Relaxed structures from a DFT study of SiH2Cl2 adsorbed on bare Ir(111)

They can include metastable forms and reference structures, such as a clean host or a free molecule. Learned potentials proposed many of the starting structures, and made any amorphous part.

A slab (Cl2H2Ir64Si), relaxed in r2SCAN+rVV10 with the first 32 atoms held:
69
Lattice="10.8437 0 0 -5.4218 9.3909 0 0 0 28" pbc="T T F"
Ir 0 1.565 5
Ir 2.711 1.565 5
Ir 5.422 1.565 5
Ir 8.133 1.565 5
Ir -1.355 3.913 5
Ir 1.355 3.913 5
Ir 4.066 3.913 5
Ir 6.777 3.913 5
Ir -2.711 6.261 5
Ir 0 6.261 5
Ir 2.711 6.261 5
Ir 5.422 6.261 5
Ir -4.066 8.608 5
Ir -1.355 8.608 5
Ir 1.355 8.608 5
Ir 4.066 8.608 5
Ir 1.355 0.783 7.213
Ir 4.066 0.783 7.213
Ir 6.777 0.783 7.213
Ir 9.488 0.783 7.213
Ir 0 3.13 7.213
Ir 2.711 3.13 7.213
Ir 5.422 3.13 7.213
Ir 8.133 3.13 7.213
Ir -1.355 5.478 7.213
Ir 1.355 5.478 7.213
Ir 4.066 5.478 7.213
Ir 6.777 5.478 7.213
Ir -2.711 7.826 7.213
Ir 0 7.826 7.213
Ir 2.711 7.826 7.213
Ir 5.422 7.826 7.213
Ir -1.351 2.345 9.382
Ir 6.781 2.346 9.387
Ir 1.362 2.353 9.385
Ir 4.069 2.356 9.391
Ir -2.704 4.692 9.384
Ir 0.012 4.702 9.41
Ir 2.717 4.708 9.404
Ir 5.42 4.697 9.388
Ir -1.341 7.035 9.407
Ir 1.368 7.032 9.428
Ir 4.064 7.03 9.404
Ir 6.774 7.038 9.38
Ir -2.707 9.384 9.381
Ir 0.009 9.379 9.389
Ir 2.717 9.379 9.385
Ir 5.421 9.378 9.387
Ir -2.741 6.253 11.548
Ir 0.002 1.56 11.559
Ir 2.71 1.556 11.557
Ir 5.423 1.561 11.558
Ir 8.135 1.566 11.559
Ir -1.368 3.89 11.552
Ir 1.356 3.872 11.558
Ir 4.08 3.873 11.559
Ir 6.787 3.901 11.562
Ir -0.034 6.253 11.619
Ir 5.462 6.251 11.594
Ir -4.061 8.613 11.557
Ir -1.369 8.629 11.554
Ir 1.349 8.648 11.563
Ir 4.069 8.644 11.556
Ir 2.693 6.258 11.785
H 4.129 6.35 12.772
Si 2.06 6.179 13.98
Cl -0.09 6.277 14.134
H 2.456 7.27 14.896
Cl 2.516 4.433 14.983

A slab (Cl2H2Ir64Si), relaxed in r2SCAN+rVV10 with the first 32 atoms held:
69
Lattice="10.8437 0 0 -5.4218 9.3909 0 0 0 28" pbc="T T F"
Ir 0 1.565 5
Ir 2.711 1.565 5
Ir 5.422 1.565 5
Ir 8.133 1.565 5
Ir -1.355 3.913 5
Ir 1.355 3.913 5
Ir 4.066 3.913 5
Ir 6.777 3.913 5
Ir -2.711 6.261 5
Ir 0 6.261 5
Ir 2.711 6.261 5
Ir 5.422 6.261 5
Ir -4.066 8.608 5
Ir -1.355 8.608 5
Ir 1.355 8.608 5
Ir 4.066 8.608 5
Ir 1.355 0.783 7.213
Ir 4.066 0.783 7.213
Ir 6.777 0.783 7.213
Ir 9.488 0.783 7.213
Ir 0 3.13 7.213
Ir 2.711 3.13 7.213
Ir 5.422 3.13 7.213
Ir 8.133 3.13 7.213
Ir -1.355 5.478 7.213
Ir 1.355 5.478 7.213
Ir 4.066 5.478 7.213
Ir 6.777 5.478 7.213
Ir -2.711 7.826 7.213
Ir 0 7.826 7.213
Ir 2.711 7.826 7.213
Ir 5.422 7.826 7.213
Ir 1.367 2.349 9.395
Ir 4.071 2.339 9.388
Ir 6.774 2.338 9.383
Ir -1.346 2.354 9.382
Ir -2.696 4.708 9.402
Ir 0.006 4.702 9.393
Ir 2.713 4.694 9.388
Ir 5.428 4.691 9.382
Ir -4.042 7.04 9.404
Ir -1.34 7.049 9.424
Ir 1.353 7.037 9.394
Ir 4.062 7.034 9.385
Ir -5.409 9.387 9.381
Ir -2.701 9.385 9.393
Ir -0.002 9.375 9.396
Ir 2.704 9.379 9.386
Ir -4.116 8.617 11.55
Ir -0.015 1.563 11.556
Ir 2.696 1.596 11.592
Ir 5.457 1.589 11.553
Ir 8.141 1.566 11.557
Ir -1.361 3.881 11.552
Ir 1.37 3.874 11.581
Ir 4.091 3.912 11.56
Ir 6.777 3.901 11.552
Ir -2.754 6.235 11.617
Ir 2.759 6.268 11.58
Ir 5.41 6.255 11.551
Ir 1.39 8.636 11.563
Ir 4.065 8.613 11.555
Ir 0.019 6.239 11.69
Ir -1.364 8.661 11.723
H 1.29 5.459 12.658
H 3.419 0.37 12.839
Si -0.872 7.306 13.513
Cl -2.615 6.339 14.268
Cl 0.143 7.863 15.192

A slab (Cl2H2Ir64Si), relaxed in rev-vdW-DF2 with the first 32 atoms held:
69
Lattice="10.9141 0 0 -5.4571 9.4519 0 0 0 28.182" pbc="T T F"
Ir 0 1.575 5.033
Ir 2.729 1.575 5.033
Ir 5.457 1.575 5.033
Ir 8.186 1.575 5.033
Ir -1.364 3.938 5.033
Ir 1.364 3.938 5.033
Ir 4.092 3.938 5.033
Ir 6.821 3.938 5.033
Ir -2.729 6.302 5.033
Ir 0 6.302 5.033
Ir 2.729 6.302 5.033
Ir 5.457 6.302 5.033
Ir -4.092 8.664 5.033
Ir -1.364 8.664 5.033
Ir 1.364 8.664 5.033
Ir 4.092 8.664 5.033
Ir 1.364 0.788 7.26
Ir 4.092 0.788 7.26
Ir 6.821 0.788 7.26
Ir 9.55 0.788 7.26
Ir 0 3.15 7.26
Ir 2.729 3.15 7.26
Ir 5.457 3.15 7.26
Ir 8.186 3.15 7.26
Ir -1.364 5.514 7.26
Ir 1.364 5.514 7.26
Ir 4.092 5.514 7.26
Ir 6.821 5.514 7.26
Ir -2.729 7.877 7.26
Ir 0 7.877 7.26
Ir 2.729 7.877 7.26
Ir 5.457 7.877 7.26
Ir -1.355 2.367 9.442
Ir 4.097 2.354 9.45
Ir 6.817 2.353 9.444
Ir 2.729 4.723 9.447
Ir 5.461 4.722 9.443
Ir 4.088 7.081 9.447
Ir -5.445 9.448 9.441
Ir 2.721 9.44 9.446
Ir 1.372 2.364 9.457
Ir -2.714 4.739 9.463
Ir 0.005 4.732 9.457
Ir -4.068 7.086 9.463
Ir -1.351 7.093 9.486
Ir 1.357 7.081 9.457
Ir -2.719 9.447 9.457
Ir -0.003 9.438 9.458
Ir -0.016 1.567 11.631
Ir 5.492 1.601 11.63
Ir 8.191 1.572 11.632
Ir -1.384 3.9 11.625
Ir 4.11 3.942 11.637
Ir 6.819 3.926 11.627
Ir 2.773 6.309 11.631
Ir 5.448 6.297 11.628
Ir -4.141 8.67 11.627
Ir 1.399 8.68 11.639
Ir 4.092 8.667 11.632
Ir 2.712 1.611 11.666
Ir 1.388 3.905 11.67
Ir -2.776 6.276 11.688
Ir 0.046 6.273 11.789
Ir -1.368 8.714 11.788
H 3.42 0.373 12.908
H 0.661 5.111 12.904
Si -0.835 7.392 13.607
Cl -2.585 6.385 14.353
Cl 0.154 7.966 15.313

A slab (Cl2H2Ir64Si), relaxed in vdW-DF2 with the first 32 atoms held:
69
Lattice="11.2731 0 0 -5.6365 9.7628 0 0 0 29.1088" pbc="T T F"
Ir 0 1.627 5.198
Ir 2.818 1.627 5.198
Ir 5.637 1.627 5.198
Ir 8.455 1.627 5.198
Ir -1.409 4.068 5.198
Ir 1.409 4.068 5.198
Ir 4.227 4.068 5.198
Ir 7.045 4.068 5.198
Ir -2.818 6.509 5.198
Ir 0 6.509 5.198
Ir 2.818 6.509 5.198
Ir 5.637 6.509 5.198
Ir -4.227 8.949 5.198
Ir -1.409 8.949 5.198
Ir 1.409 8.949 5.198
Ir 4.227 8.949 5.198
Ir 1.409 0.814 7.499
Ir 4.227 0.814 7.499
Ir 7.045 0.814 7.499
Ir 9.864 0.814 7.499
Ir 0 3.254 7.499
Ir 2.818 3.254 7.499
Ir 5.637 3.254 7.499
Ir 8.455 3.254 7.499
Ir -1.409 5.695 7.499
Ir 1.409 5.695 7.499
Ir 4.227 5.695 7.499
Ir 7.045 5.695 7.499
Ir -2.818 8.136 7.499
Ir 0 8.136 7.499
Ir 2.818 8.136 7.499
Ir 5.637 8.136 7.499
Ir 0.015 0.001 9.748
Ir 7.039 2.431 9.749
Ir -1.396 2.45 9.748
Ir 5.636 4.878 9.747
Ir 1.422 2.447 9.774
Ir 4.231 2.43 9.757
Ir -2.8 4.893 9.754
Ir 0.008 4.893 9.769
Ir 2.814 4.882 9.754
Ir -4.204 7.326 9.754
Ir -1.391 7.332 9.795
Ir 1.392 7.312 9.768
Ir 4.218 7.316 9.751
Ir -0.01 9.744 9.77
Ir -2.806 9.76 9.768
Ir 2.808 9.753 9.751
Ir -0.016 1.621 12.014
Ir 8.465 1.628 12.01
Ir 5.679 1.662 12.007
Ir -1.447 4.043 12.005
Ir 4.245 4.077 12.018
Ir 7.047 4.066 12.009
Ir -2.871 6.485 12.016
Ir 2.872 6.526 12.01
Ir 5.637 6.506 12.007
Ir -4.276 8.937 12.007
Ir 1.454 8.973 12.011
Ir 4.23 8.955 12.008
Ir 2.799 1.664 12.056
Ir 1.431 4.037 12.06
Ir 0.02 6.491 12.251
Ir -1.417 8.98 12.258
H 3.55 0.385 13.324
H 0.712 5.295 13.302
Si -0.707 7.725 14.143
Cl -2.144 6.898 15.44
Cl 0.721 8.545 15.455
